Relaxed surfaces of AgGaZnTe3 (C2221)

Miller indices refer to the conventional cell with roughly a = 6.2 Å, b = 18.3 Å, c = 6.2 Å. A slab's termination, or an adsorbate's site, needn't be the most stable one. Unless it was free, the lattice is the bulk crystal's, which may come from another functional.

A (130) slab (6 Ag, 6 Ga, 18 Te and 6 Zn atoms), relaxed in r2SCAN+rVV10:
36
Lattice="6.1855 0 0 0 13.0901 0 0 0 25.406" pbc="T T F"
Te 3.008 1.284 6.644
Te 3.224 9.689 7.139
Te 3.087 5.457 7.272
Ga 1.935 3.207 7.833
Ag 2.064 12.101 7.78
Zn 1.895 7.667 8.026
Ag 4.194 1.023 9.108
Zn 4.644 5.33 9.406
Ga 4.535 9.823 9.366
Te 6.057 11.977 9.43
Te 6.149 3.153 9.506
Te 5.988 7.59 9.514
Te 2.924 0.983 11.582
Te 3.123 5.217 11.602
Ag 1.576 7.482 11.623
Te 3.039 9.808 11.552
Ga 1.422 11.901 11.571
Zn 1.434 3.167 11.733
Zn 4.527 0.875 13.673
Te 6.017 3.06 13.824
Ga 4.515 5.232 13.835
Ag 4.668 9.651 13.783
Te 0.03 11.916 13.804
Te 6.132 7.324 13.854
Te 3.056 0.89 15.9
Te 2.895 9.543 15.892
Te 2.965 5.155 15.976
Ga 1.442 7.31 16.04
Zn 1.551 11.802 16
Ag 1.101 3.02 16.298
Zn 4.988 9.466 17.38
Ga 5.028 0.835 17.573
Ag 5.157 5.032 17.626
Te 6.18 11.676 18.134
Te 0.132 7.444 18.267
Te 6.1 2.759 18.762

A (130) slab (6 Ag, 6 Ga, 18 Te and 6 Zn atoms), relaxed in r2SCAN+rVV10:
36
Lattice="6.1855 0 0 0 13.0901 0 0 0 25.4323" pbc="T T F"
Te 5.867 12.064 6.843
Te 0.253 7.851 7.034
Te 0.106 3.201 7.238
Ag 5.111 5.63 7.827
Ga 4.949 1.094 7.906
Zn 5.031 9.807 7.855
Ag 1.28 11.921 9.08
Ga 1.528 3.351 9.447
Zn 1.358 7.66 9.359
Te 2.918 1.086 9.477
Te 2.968 5.522 9.512
Te 3.04 9.782 9.514
Te 0.017 3.3 11.61
Zn 4.567 5.401 11.619
Te 6.027 7.602 11.565
Te 6.139 11.864 11.573
Ag 4.603 1.054 11.683
Ga 4.529 9.777 11.687
Ag 1.511 7.512 13.75
Ga 1.436 11.879 13.745
Zn 1.474 3.165 13.813
Te 3.11 5.266 13.822
Te 2.934 0.964 13.867
Te 3.047 9.793 13.86
Te 6.06 3.045 15.92
Te 6.133 11.874 15.919
Ga 4.621 5.215 15.986
Te 6.011 7.481 15.956
Zn 4.451 0.906 16.074
Ag 4.373 9.735 16.353
Ga 1.856 7.472 17.526
Ag 2.018 2.937 17.605
Zn 1.939 11.849 17.578
Te 3.199 5.366 18.194
Te 3.346 0.715 18.399
Te 2.775 9.592 18.589

A (101) slab (10 Ag, 10 Ga, 30 Te and 10 Zn atoms), relaxed in r2SCAN+rVV10:
60
Lattice="8.8169 0 0 0 18.1689 0 0 0 23.4145" pbc="T T F"
Te 5.674 9.003 6.64
Te 1.057 14.954 6.7
Te 5.362 3.172 7.147
Te 1.201 3.068 7.272
Te 1.047 9.251 7.309
Te 5.52 15.133 7.374
Ga 7.644 8.003 7.831
Ag 7.63 1.934 7.917
Ag 3.476 8.047 7.87
Zn 3.13 14.029 7.86
Zn 7.86 13.951 7.898
Ga 3.346 1.874 7.984
Ag 5.495 10.185 9.114
Ag 1.024 16.146 9.166
Zn 5.489 4.437 9.448
Te 7.679 5.957 9.412
Zn 1.093 4.47 9.482
Te 3.319 12.021 9.489
Te 3.226 17.959 9.497
Te 3.306 5.949 9.595
Ga 1.118 10.59 9.555
Te 7.696 11.992 9.585
Ga 5.486 16.568 9.565
Te 7.696 17.979 9.581
Ga 7.663 1.378 11.707
Ag 3.255 1.488 11.707
Te 0.939 3.005 11.714
Te 5.57 3.005 11.7
Ga 3.255 7.489 11.707
Ag 7.663 7.502 11.707
Te 1.129 9.055 11.723
Te 5.38 9.055 11.691
Zn 3.255 13.443 11.707
Zn 7.663 13.544 11.707
Te 1.089 14.985 11.706
Te 5.42 14.985 11.709
Te 3.203 5.949 13.819
Te 7.63 11.992 13.829
Ga 1.023 16.568 13.85
Te 7.63 17.979 13.834
Zn 5.416 4.47 13.933
Ga 5.391 10.59 13.86
Te 3.19 12.021 13.926
Te 3.283 17.959 13.918
Zn 1.02 4.437 13.966
Te 7.647 5.957 14.003
Ag 5.485 16.146 14.249
Ag 1.014 10.185 14.3
Ga 3.164 1.874 15.431
Ag 7.696 1.934 15.498
Ag 3.033 8.047 15.544
Zn 7.466 13.951 15.517
Ga 7.682 8.003 15.583
Zn 3.379 14.029 15.555
Te 0.989 15.133 16.041
Te 5.308 3.068 16.142
Te 5.462 9.251 16.106
Te 1.147 3.172 16.268
Te 5.452 14.954 16.715
Te 0.835 9.003 16.774

A (010) slab (4 Ag, 4 Ga, 12 Te and 4 Zn atoms), relaxed in r2SCAN+rVV10:
24
Lattice="6.1855 0 0 0 6.2831 0 0 0 32.4409" pbc="T T F"
Te 3.414 1.612 8.502
Te 5.864 4.671 8.502
Zn 1.546 0 8.674
Ag 1.546 3.142 9.914
Ga 4.639 0 10.208
Te 0.047 1.518 11.663
Te 3.046 4.765 11.663
Ga 1.546 0 13.197
Ag 4.639 3.142 13.228
Te 3.014 1.528 14.754
Te 0.078 4.755 14.754
Zn 4.639 0 16.183
Zn 1.546 3.142 16.258
Te 6.107 1.614 17.687
Te 3.171 4.669 17.687
Ag 1.546 0 19.213
Ga 4.639 3.142 19.244
Te 3.139 1.624 20.778
Te 6.139 4.659 20.778
Ga 1.546 3.142 22.233
Ag 4.639 0 22.527
Zn 4.639 3.142 23.767
Te 0.322 1.53 23.939
Te 2.771 4.753 23.939

A (031) slab (10 Ag, 10 Ga, 30 Te and 10 Zn atoms), relaxed in r2SCAN+rVV10 with the first 12 atoms held:
60
Lattice="6.2831 0 0 0 25.9703 0 0 0 23.2679" pbc="T T F"
Te 4.672 6.504 11.527
Ga 3.142 0.053 11.626
Te 4.645 2.21 11.634
Ga 3.142 4.367 11.642
Te 4.753 10.759 11.602
Te 4.779 15.195 11.634
Ag 3.142 17.41 11.582
Zn 3.142 21.732 11.588
Zn 3.142 8.658 11.68
Ag 3.142 12.98 11.686
Te 4.753 19.631 11.666
Te 4.672 23.886 11.74
Te 4.662 2.039 6.9
Te 4.603 23.781 6.916
Te 5.047 6.203 7.082
Te 5.026 10.732 7.106
Te 4.869 15.317 7.229
Te 4.808 19.562 7.275
Ag 3.649 12.935 7.823
Zn 3.689 4.255 7.949
Ag 3.728 8.46 7.863
Ga 3.523 21.664 7.93
Ga 3.543 25.964 7.852
Zn 3.565 17.351 8.016
Ag 6.118 2.26 9.261
Zn 0.006 6.6 9.301
Ga 6.23 10.802 9.331
Ag 6.011 23.836 9.335
Ga 6.229 15.073 9.425
Te 1.448 17.303 9.425
Te 1.576 0.007 9.487
Te 1.603 4.401 9.516
Te 1.576 8.696 9.549
Te 1.49 12.964 9.458
Zn 6.265 19.456 9.538
Te 1.518 21.662 9.488
Zn 6.265 10.934 13.73
Te 1.576 21.694 13.719
Te 1.603 0.019 13.752
Te 1.576 4.412 13.781
Te 1.518 8.728 13.78
Te 1.448 13.087 13.843
Ga 6.229 15.317 13.843
Te 1.49 17.426 13.81
Ag 6.011 6.554 13.933
Ga 6.23 19.588 13.937
Ag 6.118 2.16 14.007
Zn 0.006 23.79 13.967
Zn 3.689 0.165 15.318
Ga 3.523 8.726 15.338
Zn 3.565 13.039 15.252
Ga 3.543 4.426 15.416
Ag 3.649 17.455 15.445
Ag 3.728 21.93 15.405
Te 4.808 10.828 15.993
Te 4.869 15.073 16.039
Te 5.026 19.658 16.162
Te 5.047 24.187 16.186
Te 4.662 2.38 16.368
Te 4.603 6.609 16.352

A (100) slab (8 Ag, 8 Ga, 24 Te and 8 Zn atoms), relaxed in r2SCAN+rVV10:
48
Lattice="6.1855 0 0 0 18.1689 0 0 0 30.1076" pbc="T T F"
Ag 4.623 1.599 8.448
Te 3.228 15.135 8.686
Te 0.27 17.938 8.737
Te 2.729 3.344 8.835
Ga 4.586 16.71 10.183
Ga 1.547 1.481 10.285
Zn 1.815 14.445 10.63
Zn 4.229 4.067 10.833
Ag 4.729 10.666 11.406
Te 3.186 0.089 11.821
Te 0.134 3.036 11.935
Te 3.097 6.168 11.855
Te 0.284 8.805 11.923
Te 5.912 15.146 11.918
Te 2.79 12.301 11.98
Ag 1.594 16.592 13.282
Zn 1.58 4.709 13.45
Ga 4.669 7.532 13.449
Ga 1.521 10.523 13.513
Zn 4.591 13.498 13.549
Ag 4.702 1.566 13.624
Te 6.071 5.966 15.031
Te 3.224 9.144 14.975
Te 0.059 12.104 15.043
Te 2.978 3.119 15.077
Te 3.151 15.15 15.064
Te 0.131 18.109 15.133
Ag 1.61 7.519 16.483
Zn 1.498 13.756 16.559
Ga 4.614 16.731 16.595
Ga 1.576 1.552 16.658
Zn 4.673 4.375 16.658
Ag 4.687 10.662 16.826
Te 5.882 14.952 18.128
Te 3.377 0.28 18.184
Te 3.227 6.049 18.172
Te 2.819 12.107 18.19
Te 0.004 2.916 18.252
Te 0.093 8.995 18.287
Ag 1.636 16.588 18.702
Zn 1.137 5.017 19.274
Zn 4.908 12.808 19.478
Ga 4.64 7.603 19.822
Ga 1.493 10.543 19.925
Te 5.822 5.74 21.273
Te 3.362 9.316 21.37
Te 0.136 12.118 21.422
Ag 1.53 7.485 21.66
